Relaxed structures: C2/m TaSb2(20-1) on Pnna GeAsSe(001)

6 cells of TaSb2(20-1) on 3 of GeAsSe(001), with [152] along [110]; the film is strained by +2.5% and −4.7% in the plane and +1.1% along its normal. The learned potential PET-MAD placed the film on the substrate, for up to three pairs of terminations. DFT then relaxed up to 6 Å on each side of the interface, with the rest of the substrate held and the rest of the film rigid, and the same atoms of each slab alone.

The interface (48 As, 48 Ge, 72 Sb, 48 Se and 36 Ta atoms), relaxed in r2SCAN+rVV10:
252
Lattice="5.0911 10.1889 0 -10.1823 10.1889 0 0 0 51.2" pbc="T T F"
Se -0.352 1.583 6.89
Se -7.282 8.609 6.888
Se -2.191 8.609 6.888
Se 2.9 8.609 6.888
Se -5.443 11.772 6.89
Se -0.352 11.772 6.89
As -2.943 4.232 7.166
As -4.689 5.965 7.165
As 0.402 5.965 7.165
As -8.034 14.42 7.166
As -2.943 14.42 7.166
As -4.689 16.154 7.165
Ge -6.359 10.189 8.373
Ge -1.268 10.189 8.373
Ge 3.823 10.189 8.373
Ge 1.03 2.556 8.564
Ge -3.57 7.64 8.566
Ge 1.521 7.64 8.566
Ge -4.061 12.745 8.564
Ge 1.03 12.745 8.564
Ge -3.57 17.829 8.566
Ge -1.27 5.096 8.769
Ge -6.361 15.285 8.769
Ge -1.27 15.285 8.769
As -4.686 9.315 9.97
As 0.406 9.315 9.97
As -8.037 11.068 9.965
As -2.946 11.068 9.965
As 2.145 11.068 9.965
As -4.686 19.503 9.97
Se -0.373 3.491 10.244
Se -2.166 6.698 10.244
Se 2.925 6.698 10.244
Se -5.464 13.68 10.244
Se -0.373 13.68 10.244
Se -2.166 16.887 10.244
Se -2.91 3.502 12.867
Se -4.726 6.687 12.867
Se 0.365 6.687 12.867
Se -8.002 13.691 12.867
Se -2.91 13.691 12.867
Se -4.726 16.876 12.867
As -0.4 0.873 13.102
As -7.237 9.316 13.102
As -2.146 9.316 13.102
As 2.945 9.316 13.102
As -5.491 11.062 13.102
As -0.4 11.062 13.102
Ge -3.818 5.094 14.353
Ge 1.273 5.094 14.353
Ge -3.818 15.283 14.353
Ge -1.496 2.547 14.529
Ge -6.141 7.642 14.529
Ge -1.05 7.642 14.529
Ge -6.587 12.736 14.529
Ge -1.496 12.736 14.529
Ge -6.141 17.831 14.529
Ge -8.909 10.189 14.704
Ge -3.818 10.189 14.704
Ge 1.273 10.189 14.704
As -0.4 4.222 15.955
As -2.146 5.967 15.955
As 2.945 5.967 15.955
As -5.491 14.411 15.955
As -0.4 14.411 15.955
As -2.146 16.156 15.955
Se -4.726 8.597 16.19
Se 0.365 8.597 16.19
Se -8.002 11.781 16.19
Se -2.91 11.781 16.19
Se 2.181 11.781 16.19
Se -4.726 18.786 16.19
Se -0.365 1.592 18.789
Se -7.272 8.597 18.789
Se -2.181 8.597 18.789
Se 2.91 8.597 18.789
Se -5.456 11.781 18.789
Se -0.365 11.781 18.789
As -2.945 4.222 19.024
As -4.691 5.967 19.024
As 0.4 5.967 19.024
As -8.037 14.411 19.024
As -2.945 14.411 19.024
As -4.691 16.156 19.024
Ge -6.364 10.189 20.275
Ge -1.273 10.189 20.275
Ge 3.818 10.189 20.275
Ge 1.05 2.547 20.45
Ge -3.595 7.642 20.45
Ge 1.496 7.642 20.45
Ge -4.041 12.736 20.45
Ge 1.05 12.736 20.45
Ge -3.595 17.831 20.45
Ge -1.273 5.094 20.626
Ge -6.364 15.283 20.626
Ge -1.273 15.283 20.626
As -4.691 9.316 21.877
As 0.4 9.316 21.877
As -8.037 11.062 21.877
As -2.945 11.062 21.877
As 2.146 11.062 21.877
As -4.691 19.505 21.877
Se -0.365 3.502 22.112
Se -2.181 6.687 22.112
Se 2.91 6.687 22.112
Se -5.456 13.691 22.112
Se -0.365 13.691 22.112
Se -2.181 16.876 22.112
Se -2.879 3.514 24.681
Se -4.677 6.738 24.663
Se 0.342 6.668 24.672
Se -2.914 13.633 24.675
Se -8.035 13.691 24.675
Se -4.738 16.906 24.673
As -7.242 9.335 24.92
As 2.98 9.338 24.942
As -5.477 11.057 24.928
As -0.416 11.059 24.945
As -0.382 0.899 24.979
As -2.157 9.32 24.977
Ge -3.799 5.121 26.142
Ge -3.818 15.276 26.1
Ge 1.261 5.097 26.173
Ge -6.138 7.646 26.304
Ge -6.59 12.75 26.308
Ge -1.498 2.581 26.381
Ge -1.038 7.626 26.355
Ge -1.501 12.735 26.377
Ge -6.126 17.841 26.373
Ge 1.281 10.194 26.511
Ge -8.889 10.182 26.563
Ge -3.83 10.208 26.578
As -5.479 14.419 27.717
As -0.384 14.446 27.743
As -2.157 16.151 27.693
As -0.404 4.254 27.813
As -2.157 5.98 27.792
As 2.95 5.959 27.771
Se 0.446 8.547 27.98
Se -4.806 8.614 28.033
Se -7.939 11.787 28.014
Se 2.133 11.809 28.013
Se -2.897 11.79 28.076
Se -4.739 18.802 28.068
Sb 0.992 3.148 31.132
Sb 0.144 6.528 31.093
Sb -8.336 9.921 31.131
Sb -0.713 9.953 31.124
Sb -1.554 13.327 31.113
Sb -2.394 16.735 31.15
Sb -2.669 4.07 31.198
Sb -4.36 10.88 31.24
Sb -6.068 17.661 31.227
Sb -3.494 7.461 31.26
Sb 3.288 10.858 31.255
Sb -5.2 14.267 31.259
Ta -5.134 5.3 32.229
Ta 2.501 5.304 32.226
Ta -5.973 8.704 32.226
Ta 1.645 8.7 32.227
Ta -6.832 12.095 32.232
Ta 0.807 12.094 32.224
Ta 0.553 1.228 33.28
Ta -0.306 4.63 33.269
Ta -1.145 8.019 33.267
Ta -2.003 11.426 33.281
Ta -2.844 14.814 33.282
Ta -3.701 18.216 33.285
Sb -1.985 2.436 33.787
Sb -2.833 5.821 33.786
Sb -3.677 9.225 33.793
Sb 3.949 9.225 33.789
Sb -4.534 12.621 33.793
Sb -5.381 16.023 33.792
Sb -6.368 6.808 34.305
Sb 1.266 6.806 34.302
Sb -7.214 10.203 34.306
Sb 0.415 10.202 34.303
Sb -8.069 13.601 34.305
Sb -0.428 13.6 34.304
Sb -0.167 4.662 36.247
Sb -1.016 8.058 36.247
Sb -9.501 11.455 36.247
Sb -1.864 11.455 36.247
Sb -2.713 14.851 36.247
Sb -3.561 18.247 36.247
Sb -3.662 5.627 36.565
Sb -4.51 9.024 36.565
Sb 3.126 9.024 36.565
Sb -5.359 12.42 36.565
Sb 2.278 12.42 36.565
Sb -6.207 15.816 36.565
Ta -6.168 6.837 37.212
Ta 1.469 6.837 37.212
Ta -7.017 10.233 37.212
Ta 0.62 10.233 37.212
Ta -7.865 13.63 37.212
Ta -0.228 13.63 37.212
Ta -0.588 2.765 38.38
Ta -1.437 6.161 38.38
Ta -2.285 9.557 38.38
Ta -3.134 12.953 38.38
Ta -3.982 16.35 38.38
Ta -4.831 19.746 38.38
Sb -3.091 3.965 39.026
Sb -3.939 7.362 39.026
Sb -4.788 10.758 39.026
Sb 2.849 10.758 39.026
Sb -5.636 14.154 39.026
Sb -6.485 17.551 39.026
Sb 1.047 4.94 39.346
Sb -7.438 8.336 39.346
Sb 0.199 8.336 39.346
Sb -8.287 11.733 39.346
Sb -0.65 11.733 39.346
Sb -1.498 15.129 39.346
Sb -0.398 2.798 41.28
Sb -1.247 6.194 41.28
Sb -2.095 9.59 41.28
Sb -2.944 12.987 41.28
Sb -3.793 16.383 41.28
Sb -4.641 19.779 41.28
Sb -4.777 7.175 41.722
Sb 2.86 7.175 41.722
Sb -5.625 10.571 41.722
Sb 2.011 10.571 41.722
Sb -6.474 13.967 41.722
Sb 1.163 13.968 41.722
Ta 1.209 4.975 42.283
Ta -7.276 8.372 42.283
Ta 0.36 8.372 42.283
Ta -8.125 11.768 42.283
Ta -0.488 11.768 42.283
Ta -1.337 15.164 42.283
Ta -0.809 0.906 43.32
Ta -1.657 4.302 43.32
Ta -2.506 7.699 43.32
Ta -3.355 11.095 43.32
Ta -4.203 14.491 43.32
Ta -5.051 17.887 43.32
Sb -4.154 5.501 44.249
Sb -5.002 8.897 44.249
Sb 2.634 8.897 44.249
Sb -5.851 12.294 44.249
Sb 1.786 12.294 44.249
Sb -6.699 15.69 44.249
Sb 0.696 3.055 44.496
Sb -0.153 6.452 44.496
Sb -8.638 9.848 44.496
Sb -1.001 9.848 44.496
Sb -1.85 13.244 44.496
Sb -2.698 16.641 44.496

The strained slab of C2/m TaSb2(20-1) alone (72 Sb and 36 Ta atoms), relaxed in r2SCAN+rVV10:
108
Lattice="5.0911 10.1889 0 -10.1823 10.1889 0 0 0 26.88" pbc="T T F"
Sb 0.969 3.149 6.74
Sb 0.121 6.546 6.74
Sb -8.365 9.942 6.74
Sb -0.728 9.942 6.74
Sb -1.576 13.338 6.74
Sb -2.425 16.734 6.74
Sb -2.675 4.09 6.892
Sb -3.524 7.487 6.892
Sb -4.372 10.883 6.892
Sb 3.265 10.883 6.892
Sb -5.221 14.279 6.892
Sb -6.069 17.675 6.892
Ta -5.156 5.311 7.877
Ta 2.481 5.311 7.877
Ta -6.005 8.707 7.877
Ta 1.632 8.707 7.877
Ta -6.853 12.103 7.877
Ta 0.783 12.103 7.877
Ta 0.533 1.242 8.922
Ta -0.316 4.638 8.922
Ta -1.164 8.035 8.922
Ta -2.013 11.431 8.922
Ta -2.861 14.827 8.922
Ta -3.71 18.224 8.922
Sb -2.003 2.442 9.438
Sb -2.852 5.838 9.438
Sb -3.7 9.234 9.438
Sb 3.936 9.234 9.438
Sb -4.549 12.631 9.438
Sb -5.397 16.027 9.438
Sb -6.386 6.816 9.954
Sb 1.25 6.816 9.954
Sb -7.235 10.213 9.954
Sb 0.402 10.213 9.954
Sb -8.083 13.609 9.954
Sb -0.447 13.609 9.954
Sb -0.189 4.671 11.894
Sb -1.037 8.067 11.894
Sb -9.522 11.463 11.894
Sb -1.886 11.463 11.894
Sb -2.734 14.86 11.894
Sb -3.583 18.256 11.894
Sb -3.683 5.636 12.211
Sb -4.532 9.032 12.211
Sb 3.105 9.032 12.211
Sb -5.38 12.428 12.211
Sb 2.256 12.428 12.211
Sb -6.229 15.825 12.211
Ta -6.19 6.846 12.858
Ta 1.447 6.846 12.858
Ta -7.038 10.242 12.858
Ta 0.599 10.242 12.858
Ta -7.887 13.638 12.858
Ta -0.25 13.638 12.858
Ta -0.61 2.773 14.026
Ta -1.458 6.169 14.026
Ta -2.307 9.566 14.026
Ta -3.155 12.962 14.026
Ta -4.004 16.358 14.026
Ta -4.853 19.754 14.026
Sb -3.112 3.974 14.672
Sb -3.961 7.37 14.672
Sb 3.676 7.37 14.672
Sb -4.809 10.767 14.672
Sb 2.827 10.767 14.672
Sb -5.658 14.163 14.672
Sb 1.026 4.949 14.992
Sb -7.46 8.345 14.992
Sb 0.177 8.345 14.992
Sb -8.308 11.741 14.992
Sb -0.671 11.741 14.992
Sb -1.52 15.137 14.992
Sb -0.42 2.806 16.927
Sb -1.268 6.202 16.927
Sb -2.117 9.599 16.927
Sb -2.965 12.995 16.927
Sb -3.814 16.391 16.927
Sb -4.662 19.788 16.927
Sb -4.798 7.183 17.368
Sb 2.838 7.183 17.368
Sb -5.647 10.58 17.368
Sb 1.99 10.58 17.368
Sb -6.495 13.976 17.368
Sb 1.141 13.976 17.368
Ta 1.187 4.984 17.929
Ta -7.298 8.38 17.929
Ta 0.339 8.38 17.929
Ta -8.146 11.776 17.929
Ta -0.51 11.776 17.929
Ta -1.358 15.173 17.929
Ta -0.83 0.914 18.967
Ta -1.679 4.311 18.967
Ta -2.527 7.707 18.967
Ta -3.376 11.103 18.967
Ta -4.225 14.5 18.967
Ta -5.073 17.896 18.967
Sb -4.175 5.51 19.895
Sb -5.024 8.906 19.895
Sb 2.613 8.906 19.895
Sb -5.872 12.302 19.895
Sb 1.764 12.302 19.895
Sb -6.721 15.699 19.895
Sb 0.674 3.064 20.142
Sb -0.174 6.46 20.142
Sb -8.659 9.856 20.142
Sb -1.023 9.856 20.142
Sb -1.871 13.253 20.142
Sb -2.72 16.649 20.142
